Relaxed structures: Fm-3m TiC(100) on C2/m Nb6C5(11-1)

7 cells of TiC(100) on 2 of Nb6C5(11-1), with [01-3] along [112]; the film is strained by +3.1% and −2.2% in the plane and +0.0% along its normal. The learned potential PET-MAD placed the film on the substrate, for up to three pairs of terminations. DFT then relaxed up to 6 Å on each side of the interface, with the rest of the substrate held and the rest of the film rigid, and the same atoms of each slab alone.

The interface (72 C, 36 Nb and 42 Ti atoms), relaxed in r2SCAN+rVV10:
150
Lattice="3.6518 6.0354 0 -7.2917 6.0354 0 0 0 38.4" pbc="T T F"
Nb 1.013 3.585 7.541
Nb -5.367 6.594 7.494
Nb 0.104 6.594 7.494
Nb -0.807 9.621 7.541
C -2.7 2.477 7.916
C -3.602 5.474 7.907
C 1.87 5.474 7.907
C -4.52 8.512 7.916
Nb -1.842 4.371 8.672
Nb -3.662 10.406 8.672
Nb -0.989 1.333 8.752
Nb -2.809 7.369 8.752
C -0.011 3.283 9.315
C -6.363 6.293 9.315
C -0.891 6.293 9.315
C -1.831 9.319 9.315
Nb -4.632 5.2 10.029
Nb 0.839 5.2 10.029
Nb -5.501 8.187 10.015
Nb -0.029 8.187 10.015
C -3.635 7.121 10.66
C 1.837 7.121 10.66
Nb -0.829 3.012 11.334
Nb -2.649 9.047 11.334
Nb -7.244 6.059 11.372
Nb -1.773 6.059 11.372
C 0.9 1.902 12.024
C -5.46 4.931 12.036
C 0.012 4.932 12.036
C -0.92 7.938 12.024
Nb -4.493 6.869 12.582
Nb 0.978 6.869 12.582
Nb -3.684 3.818 12.806
Nb 1.788 3.818 12.806
C -2.727 5.753 13.344
C -1.799 2.739 13.36
C 2.734 5.755 13.363
C -3.631 8.781 13.371
Nb -0.101 1.648 14.031
Nb -0.966 4.6 13.987
Nb -1.934 7.686 14.014
Nb -2.79 10.647 13.985
C 0.896 3.568 14.742
C -0.923 9.587 14.711
Nb -2.677 2.508 15.4
Nb -3.558 5.48 15.356
Nb 1.918 5.482 15.391
Nb -4.505 8.562 15.439
C -1.841 4.363 16.038
C -0.914 1.362 16.108
C -2.722 7.398 16.052
C -3.655 10.431 16.054
Nb -1.761 9.323 16.608
Nb 0.071 3.268 16.652
Nb -6.377 6.275 16.844
Nb -1.012 6.237 16.905
C -4.571 5.229 17.396
C 0.854 5.205 17.446
C -0.075 8.176 17.351
C -5.502 8.223 17.54
Nb -2.933 4.085 17.943
Nb -3.698 7.134 17.947
Nb 1.604 7.133 17.971
Nb -4.697 10.211 18.022
C -1.945 5.769 18.807
C -3.175 11.564 18.863
C -0.486 2.336 20.025
C -2 4.935 19.988
Ti 0.139 4.592 20.118
C -6.199 5.804 20.096
C -3.563 7.566 20.122
Ti -5.676 8.03 20.119
C -0.889 9.332 20.131
C 2.149 4.059 20.191
C 0.686 6.748 20.17
Ti -1.382 7.268 20.206
Ti -4.087 5.383 20.322
Ti -3.004 9.695 20.266
Ti -2.488 2.782 20.39
Ti 2.676 6.263 20.407
Ti 2.163 4.083 22.348
C 0.089 4.549 22.271
C -4.075 5.422 22.325
C -1.453 7.139 22.313
Ti -3.548 7.567 22.327
C -5.646 7.993 22.284
C -3.026 9.703 22.333
Ti -0.402 2.408 22.393
C -2.493 2.846 22.377
Ti -1.962 5.008 22.376
Ti -6.171 5.843 22.375
C 2.706 6.266 22.391
Ti 0.602 6.688 22.397
Ti -0.94 9.294 22.407
C -0.423 2.398 24.485
Ti -2.506 2.827 24.528
C 2.179 4.111 24.492
Ti 0.104 4.55 24.512
C -1.984 4.991 24.478
Ti -4.073 5.418 24.515
C -6.157 5.838 24.49
Ti 2.703 6.264 24.525
C 0.621 6.703 24.497
Ti -1.471 7.132 24.509
C -3.553 7.565 24.486
Ti -5.622 7.997 24.5
C -0.941 9.295 24.494
Ti -3.034 9.716 24.504
Ti -0.426 2.393 26.655
C -2.509 2.823 26.662
Ti 2.181 4.117 26.655
C 0.098 4.547 26.662
Ti -1.988 4.98 26.655
C -4.071 5.409 26.662
Ti -6.156 5.842 26.655
C 2.704 6.272 26.662
Ti 0.619 6.704 26.655
C -1.464 7.134 26.662
Ti -3.549 7.566 26.655
C -5.632 7.996 26.662
Ti -0.942 9.29 26.655
C -3.026 9.72 26.662
C -0.426 2.391 28.812
Ti -2.511 2.825 28.796
C 2.18 4.115 28.812
Ti 0.096 4.549 28.796
C -1.988 4.977 28.812
Ti -4.073 5.411 28.796
C -6.156 5.839 28.812
Ti 2.702 6.273 28.796
C 0.619 6.702 28.812
Ti -1.466 7.136 28.796
C -3.55 7.564 28.812
Ti -5.634 7.998 28.796
C -0.943 9.288 28.812
Ti -3.028 9.722 28.796
Ti -0.426 2.391 30.882
Ti 2.18 4.116 30.882
Ti -1.988 4.978 30.882
Ti -6.156 5.84 30.882
Ti 0.619 6.702 30.882
Ti -3.55 7.564 30.882
Ti -0.943 9.289 30.882
C -2.51 2.823 30.981
C 0.096 4.547 30.981
C -4.072 5.409 30.981
C 2.703 6.272 30.981
C -1.465 7.134 30.981
C -5.634 7.996 30.981
C -3.027 9.72 30.981

The slab of C2/m Nb6C5(11-1) alone (30 C and 36 Nb atoms), relaxed in r2SCAN+rVV10:
66
Lattice="3.6518 6.0354 0 -7.2917 6.0354 0 0 0 25.6" pbc="T T F"
Nb -5.367 6.594 7.219
Nb 0.104 6.594 7.219
Nb 1.013 3.585 7.265
Nb -0.807 9.621 7.265
C -2.7 2.477 7.641
C -3.602 5.474 7.632
C 1.87 5.474 7.632
C -4.52 8.512 7.641
Nb -1.842 4.371 8.397
Nb -3.662 10.406 8.397
Nb -0.989 1.333 8.476
Nb -2.809 7.369 8.476
C -0.011 3.283 9.039
C -6.363 6.293 9.04
C -0.891 6.293 9.04
C -1.831 9.319 9.039
Nb -5.501 8.187 9.74
Nb -0.029 8.187 9.74
Nb -4.632 5.2 9.753
Nb 0.839 5.2 9.753
C -3.635 7.121 10.385
C 1.837 7.121 10.385
Nb -0.829 3.012 11.059
Nb -7.244 6.059 11.097
Nb -1.773 6.059 11.097
Nb -2.649 9.047 11.059
C 0.9 1.902 11.748
C -0.92 7.938 11.748
C -5.46 4.931 11.761
C 0.012 4.932 11.761
Nb -4.493 6.869 12.307
Nb 0.978 6.869 12.307
Nb -3.684 3.818 12.53
Nb 1.788 3.818 12.53
C -1.8 2.745 13.085
C -2.726 5.755 13.069
C 2.746 5.755 13.069
C -3.62 8.78 13.085
Nb -0.974 4.606 13.717
Nb -2.794 10.641 13.717
Nb -0.111 1.649 13.757
Nb -1.93 7.685 13.757
C 0.9 3.558 14.455
C -0.92 9.593 14.455
Nb -2.688 2.516 15.119
Nb -3.566 5.469 15.078
Nb 1.906 5.469 15.078
Nb -4.508 8.551 15.119
C -0.926 1.362 15.809
C -1.846 4.394 15.805
C -2.746 7.397 15.809
C -3.666 10.429 15.805
Nb 0.07 3.304 16.355
Nb -1.75 9.339 16.355
Nb -6.487 6.317 16.699
Nb -1.015 6.317 16.699
C -4.561 5.213 17.109
C 0.91 5.213 17.109
C -5.533 8.248 17.25
C -0.061 8.248 17.25
Nb -3.734 7.058 17.625
Nb 1.738 7.058 17.625
Nb -2.841 4.173 17.672
Nb -4.661 10.208 17.672
C -2.125 5.977 18.383
C 3.346 5.977 18.383

The strained slab of Fm-3m TiC(100) alone (42 C and 42 Ti atoms), relaxed in r2SCAN+rVV10:
84
Lattice="3.6518 6.0354 0 -7.2917 6.0354 0 0 0 24" pbc="T T F"
C -0.445 2.402 6.594
C 2.162 4.126 6.594
C -2.007 4.988 6.594
C -6.175 5.85 6.593
C 0.6 6.713 6.594
C -3.568 7.575 6.593
C -0.961 9.299 6.594
Ti -2.529 2.833 6.689
Ti 0.078 4.557 6.69
Ti -4.091 5.42 6.689
Ti 2.684 6.282 6.689
Ti -1.484 7.144 6.689
Ti -5.652 8.006 6.689
Ti -3.046 9.731 6.689
Ti -0.445 2.402 8.784
C -2.529 2.833 8.759
Ti 2.162 4.126 8.784
C 0.078 4.557 8.759
Ti -2.006 4.989 8.784
C -4.091 5.42 8.759
Ti -6.175 5.851 8.784
C 2.684 6.282 8.759
Ti 0.6 6.713 8.784
C -1.484 7.144 8.759
Ti -3.568 7.575 8.784
C -5.652 8.006 8.759
Ti -0.961 9.3 8.784
C -3.046 9.73 8.759
C -0.445 2.402 10.913
Ti -2.529 2.833 10.929
C 2.162 4.126 10.913
Ti 0.078 4.557 10.929
C -2.006 4.988 10.913
Ti -4.09 5.42 10.929
C -6.175 5.851 10.913
Ti 2.685 6.282 10.929
C 0.601 6.713 10.913
Ti -1.484 7.144 10.929
C -3.568 7.575 10.913
Ti -5.652 8.006 10.929
C -0.961 9.3 10.913
Ti -3.045 9.731 10.929
Ti -0.445 2.403 13.077
C -2.528 2.832 13.084
Ti 2.162 4.127 13.077
C 0.079 4.557 13.084
Ti -2.006 4.989 13.077
C -4.09 5.419 13.084
Ti -6.175 5.851 13.077
C 2.686 6.281 13.084
Ti 0.6 6.714 13.077
C -1.483 7.143 13.084
Ti -3.568 7.576 13.077
C -5.651 8.006 13.084
Ti -0.961 9.3 13.077
C -3.044 9.73 13.084
C -0.445 2.4 15.234
Ti -2.53 2.834 15.218
C 2.162 4.125 15.234
Ti 0.077 4.559 15.218
C -2.007 4.987 15.234
Ti -4.091 5.421 15.218
C -6.175 5.849 15.234
Ti 2.684 6.283 15.218
C 0.6 6.711 15.234
Ti -1.485 7.145 15.218
C -3.568 7.574 15.234
Ti -5.653 8.008 15.218
C -0.962 9.298 15.234
Ti -3.046 9.732 15.218
Ti -0.445 2.401 17.304
Ti 2.162 4.125 17.304
Ti -2.007 4.987 17.304
Ti -6.175 5.85 17.304
Ti 0.6 6.712 17.304
Ti -3.568 7.574 17.304
Ti -0.962 9.299 17.304
C -2.529 2.833 17.403
C 0.078 4.557 17.403
C -4.091 5.419 17.403
C 2.684 6.281 17.403
C -1.484 7.144 17.403
C -5.652 8.006 17.403
C -3.046 9.73 17.403

The slab of C2/m Nb6C5(11-1) alone (30 C and 36 Nb atoms), relaxed in r2SCAN+rVV10:
66
Lattice="3.6518 6.0354 0 -7.2917 6.0354 0 0 0 25.6" pbc="T T F"
C -0.649 4.699 7.222
C -2.469 10.735 7.222
Nb -5.353 6.507 7.926
Nb 0.119 6.507 7.926
Nb 1.002 3.648 7.97
Nb -0.818 9.684 7.97
C -2.687 2.436 8.372
C -4.506 8.472 8.372
C -3.61 5.488 8.452
C 1.862 5.487 8.452
Nb -1.732 4.37 8.904
Nb -3.552 10.405 8.904
Nb -0.987 1.337 9.256
Nb -2.807 7.373 9.256
C 0.025 3.286 9.783
C -6.338 6.294 9.789
C -0.866 6.294 9.789
C -1.795 9.322 9.783
Nb -4.624 5.211 10.541
Nb 0.848 5.211 10.541
Nb -5.495 8.165 10.474
Nb -0.023 8.165 10.474
C -3.615 7.127 11.15
C 1.857 7.127 11.15
Nb -0.795 3.001 11.833
Nb -2.615 9.037 11.833
Nb -7.228 6.082 11.885
Nb -1.757 6.082 11.885
C 0.923 1.913 12.51
C -5.44 4.936 12.52
C 0.032 4.936 12.52
C -0.897 7.948 12.51
Nb -4.493 6.869 13.074
Nb 0.978 6.869 13.074
Nb -3.684 3.818 13.298
Nb 1.788 3.818 13.298
C -2.724 5.757 13.848
C 2.747 5.757 13.848
C -1.798 2.747 13.853
C -3.618 8.783 13.853
Nb -0.089 1.649 14.526
Nb -0.953 4.612 14.485
Nb -1.909 7.685 14.526
Nb -2.773 10.647 14.485
C 0.916 3.566 15.221
C -0.904 9.601 15.221
Nb -2.681 2.509 15.882
Nb -3.555 5.478 15.855
Nb 1.917 5.478 15.855
Nb -4.501 8.544 15.882
C -1.827 4.38 16.542
C -3.647 10.416 16.542
C -0.894 1.381 16.567
C -2.714 7.416 16.567
Nb 0.082 3.324 17.148
Nb -1.738 9.36 17.148
Nb -6.372 6.309 17.27
Nb -0.901 6.309 17.269
C -4.56 5.21 17.992
C 0.912 5.211 17.992
C -5.482 8.233 17.986
C -0.011 8.233 17.986
Nb -3.737 7.108 18.335
Nb 1.735 7.108 18.335
Nb -2.813 4.097 18.388
Nb -4.633 10.132 18.388
